Relaxed structures: Fm-3m Pd(100) on I-42d MgGeAs2(110)

12 cells of Pd(100) on 2 of MgGeAs2(110), with [011] along [1-10]; the film is strained by +1.7% and +0.4% in the plane and −1.6% along its normal. The learned potential PET-MAD placed the film on the substrate, for up to three pairs of terminations. DFT then relaxed up to 6 Å on each side of the interface, with the rest of the substrate held and the rest of the film rigid, and the same atoms of each slab alone.

The interface (As44Ge22Mg22Pd72), relaxed in r2SCAN+rVV10:
160
Lattice="5.0837 6.695 0 -8.8169 6.695 0 0 0 46.08" pbc="T T F"
As -6.349 7.33 6.613
As 0.602 7.33 6.613
As -1.731 4.189 6.983
As -3.597 10.884 6.983
Mg -6.001 9.782 7.388
Mg 0.949 9.782 7.388
Ge -8.328 6.536 7.479
Ge -1.378 6.536 7.479
As -1.062 0.876 8.99
Mg -5.393 6.704 9.009
Mg 1.557 6.704 9.009
As -2.928 7.571 8.99
Ge -0.911 3.312 9.105
Ge -2.778 10.007 9.105
As 1.388 4.115 9.273
As -0.479 10.809 9.273
As -2.069 4.086 11.125
As -3.935 10.781 11.125
Mg -1.876 6.686 11.241
Mg 5.074 6.686 11.241
Ge -4.387 3.351 11.252
As -6.366 7.608 11.309
As 0.585 7.608 11.309
Ge -6.253 10.046 11.252
As -5.448 4.267 13.235
As 1.503 4.267 13.235
Mg -0.933 3.348 13.339
Ge -5.342 6.695 13.339
Ge 1.609 6.695 13.339
Mg -2.8 10.043 13.339
As -3.031 7.449 13.443
As 3.919 7.449 13.443
As -6.507 7.449 15.337
As 0.444 7.449 15.337
Ge 0 0 15.441
Mg -4.408 3.348 15.441
Mg 2.542 3.348 15.441
Ge -1.867 6.695 15.441
As -1.973 4.267 15.545
As -3.839 10.962 15.545
As -1.039 0.92 17.439
As -2.906 7.614 17.439
Ge -0.933 3.348 17.543
Mg -5.342 6.695 17.543
Mg 1.609 6.695 17.543
Ge -2.8 10.043 17.543
As 1.377 4.102 17.646
As -0.49 10.797 17.646
As -2.098 4.102 19.54
As -3.965 10.797 19.54
Mg 0 0 19.644
Ge -4.408 3.348 19.644
Ge 2.542 3.348 19.644
Mg -1.867 6.695 19.644
As -6.381 7.614 19.748
As 0.569 7.614 19.748
As -5.448 4.267 21.642
As 1.503 4.267 21.642
Mg -0.933 3.348 21.746
Ge -5.342 6.695 21.746
Ge 1.609 6.695 21.746
Mg -2.8 10.043 21.746
As -3.031 7.449 21.85
As 3.919 7.449 21.85
As -6.549 7.499 23.69
Ge -1.848 6.669 23.806
As 0.456 7.42 23.774
Ge -3.728 13.325 23.801
Mg 2.545 3.378 23.872
As -2.033 4.258 23.922
Mg 0.636 10.04 23.886
As -3.8 10.911 24.029
As -1.112 0.845 25.715
As -2.794 7.678 25.787
Ge -1.042 3.301 25.929
Mg -5.334 6.963 25.897
Mg 1.533 6.549 26.007
As 1.294 3.925 26.119
As -5.454 4.338 26.108
Ge -2.638 10.139 26.055
Mg -0.186 0.702 28.088
Mg -2.604 6.561 28.083
As -2.296 2.868 28.191
As -5.273 8.041 28.388
Ge 1.373 3.378 28.477
Ge -4.826 4.263 28.467
As 0.769 7.034 28.524
As -3.4 10.609 28.456
Pd -2.732 4.631 29.818
Pd 2.836 7.391 29.833
Pd -3.227 8.507 29.796
Pd -5.422 10.188 29.77
Pd -0.54 2.936 29.866
Pd -4.946 6.234 29.924
Pd -7.179 7.929 29.871
Pd 0.599 9.031 29.921
Pd 1.158 5.187 30.021
Pd -1.059 6.818 30.041
Pd -1.569 10.742 29.996
Pd -3.764 12.438 29.965
Pd -0.292 0.967 31.86
Pd -2.478 2.649 31.866
Pd 1.409 3.203 31.864
Pd -4.695 4.315 31.884
Pd -0.828 4.853 31.912
Pd 3.118 5.433 31.895
Pd -6.906 6.022 31.911
Pd -2.997 6.545 31.876
Pd 0.928 7.133 31.946
Pd -5.196 8.222 31.873
Pd -1.339 8.78 31.92
Pd -3.533 10.438 31.919
Pd -0.535 2.918 33.808
Pd -2.756 4.596 33.819
Pd 1.154 5.149 33.813
Pd -4.954 6.271 33.817
Pd -1.054 6.826 33.82
Pd 2.858 7.397 33.825
Pd -7.157 7.952 33.816
Pd -3.27 8.492 33.83
Pd 0.643 9.074 33.826
Pd -5.474 10.172 33.82
Pd -1.563 10.736 33.819
Pd -3.768 12.411 33.819
Pd -0.289 0.97 35.721
Pd -2.493 2.644 35.721
Pd 1.405 3.202 35.721
Pd -4.698 4.318 35.721
Pd -0.799 4.876 35.721
Pd 3.1 5.434 35.721
Pd -6.902 5.992 35.721
Pd -3.003 6.55 35.721
Pd 0.896 7.107 35.721
Pd -5.207 8.223 35.721
Pd -1.308 8.781 35.721
Pd -3.513 10.455 35.721
Pd -0.543 2.923 37.618
Pd -2.748 4.597 37.618
Pd 1.151 5.155 37.618
Pd -4.952 6.271 37.618
Pd -1.053 6.829 37.618
Pd 2.846 7.387 37.618
Pd -7.156 7.944 37.618
Pd -3.257 8.502 37.618
Pd 0.641 9.06 37.618
Pd -5.462 10.176 37.618
Pd -1.563 10.734 37.618
Pd -3.767 12.408 37.618
Pd -0.288 0.97 39.503
Pd -2.493 2.644 39.503
Pd 1.406 3.202 39.503
Pd -4.697 4.318 39.503
Pd -0.798 4.876 39.503
Pd 3.101 5.434 39.503
Pd -6.901 5.992 39.503
Pd -3.002 6.549 39.503
Pd 0.897 7.107 39.503
Pd -5.207 8.223 39.503
Pd -1.308 8.781 39.503
Pd -3.512 10.455 39.503

The strained slab of Fm-3m Pd(100) alone (Pd72), relaxed in r2SCAN+rVV10:
72
Lattice="5.0837 6.695 0 -8.8169 6.695 0 0 0 23.04" pbc="T T F"
Pd -0.544 2.933 6.79
Pd -2.747 4.602 6.789
Pd 1.159 5.16 6.79
Pd -4.951 6.278 6.79
Pd -1.047 6.836 6.789
Pd 2.85 7.395 6.792
Pd -7.151 7.957 6.791
Pd -3.251 8.511 6.789
Pd 0.645 9.068 6.791
Pd -5.45 10.181 6.791
Pd -1.562 10.744 6.79
Pd -3.764 12.417 6.791
Pd -0.286 0.98 8.676
Pd -2.492 2.652 8.678
Pd 1.409 3.211 8.675
Pd -4.697 4.326 8.677
Pd -0.796 4.884 8.674
Pd 3.105 5.44 8.677
Pd -6.901 6.002 8.676
Pd -3 6.556 8.673
Pd 0.9 7.114 8.675
Pd -5.202 8.229 8.676
Pd -1.305 8.788 8.676
Pd -3.508 10.463 8.679
Pd -0.543 2.931 10.572
Pd -2.748 4.604 10.571
Pd 1.153 5.161 10.572
Pd -4.951 6.278 10.572
Pd -1.051 6.833 10.571
Pd 2.846 7.393 10.572
Pd -7.155 7.953 10.572
Pd -3.254 8.507 10.572
Pd 0.642 9.066 10.572
Pd -5.458 10.182 10.573
Pd -1.562 10.741 10.573
Pd -3.766 12.416 10.573
Pd -0.288 0.977 12.469
Pd -2.492 2.65 12.469
Pd 1.407 3.208 12.469
Pd -4.696 4.324 12.469
Pd -0.797 4.882 12.469
Pd 3.101 5.44 12.469
Pd -6.901 5.998 12.469
Pd -3.002 6.556 12.469
Pd 0.897 7.114 12.469
Pd -5.206 8.229 12.469
Pd -1.307 8.787 12.469
Pd -3.511 10.461 12.469
Pd -0.542 2.929 14.365
Pd -2.746 4.603 14.365
Pd 1.153 5.161 14.365
Pd -4.95 6.277 14.365
Pd -1.052 6.835 14.365
Pd 2.847 7.393 14.365
Pd -7.155 7.951 14.365
Pd -3.256 8.509 14.365
Pd 0.643 9.066 14.365
Pd -5.46 10.182 14.365
Pd -1.561 10.74 14.365
Pd -3.766 12.414 14.365
Pd -0.287 0.977 16.251
Pd -2.491 2.65 16.251
Pd 1.407 3.208 16.251
Pd -4.696 4.324 16.251
Pd -0.797 4.882 16.251
Pd 3.102 5.44 16.251
Pd -6.9 5.998 16.251
Pd -3.001 6.556 16.251
Pd 0.898 7.114 16.251
Pd -5.205 8.229 16.251
Pd -1.306 8.787 16.251
Pd -3.511 10.461 16.251
